Relaxed crystal structures

Mg5In2Se8 (P-3m1), relaxed in r2SCAN+rVV10:
{"group": "P-3m1", "cell": {"a": 3.949, "c": 25.93}, "sites": [["Mg", "1a", 0, 0, 0], ["Mg", "2d", "1/3", "2/3", 0.8803], ["Mg", "2d", "1/3", "2/3", 0.2406], ["In", "2d", "1/3", "2/3", 0.6111], ["Se", "2d", "1/3", "2/3", 0.0598], ["Se", "2c", 0, 0, 0.1795], ["Se", "2d", "1/3", "2/3", 0.7072], ["Se", "2d", "1/3", "2/3", 0.4384]]}

Mg3In2Se6 (R-3m), relaxed in r2SCANh:
{"group": "R-3m", "cell": {"a": 4.003, "c": 59.578}, "sites": [["Mg", "3a", 0, 0, 0], ["Mg", "6c", 0, 0, 0.2809], ["In", "6c", 0, 0, 0.1169], ["Se", "6c", 0, 0, 0.3593], ["Se", "6c", 0, 0, 0.0751], ["Se", "6c", 0, 0, 0.1956]]}

Mg3In2Se6 (R3), relaxed in r2SCANh:
{"group": "R3", "cell": {"a": 7.272, "c": 20.281}, "sites": [["Mg", "9b", 0.003, 0.3185, 0], ["In", "3a", 0, 0, 0.1637], ["In", "3a", 0, 0, 0.5003], ["Se", "3a", 0, 0, 0.2936], ["Se", "3a", 0, 0, 0.6292], ["Se", "3a", 0, 0, 0.9549], ["Se", "9b", 0.0159, 0.3473, 0.4613]]}

Mg3Hg2Se5 (Cmc21), relaxed in r2SCAN+rVV10:
{"group": "Cmc2_1", "cell": {"a": 21.278, "b": 7.343, "c": 6.944}, "sites": [["Mg", "4a", 0, 0.3311, 0.002], ["Mg", "8b", 0.2008, 0.3328, 0.0013], ["Hg", "8b", 0.3982, 0.3266, 1.0052], ["Se", "4a", 0, 0.3429, 0.3704], ["Se", "8b", 0.2042, 0.3416, 0.3703], ["Se", "8b", 0.3996, 0.3266, 0.3888]]}
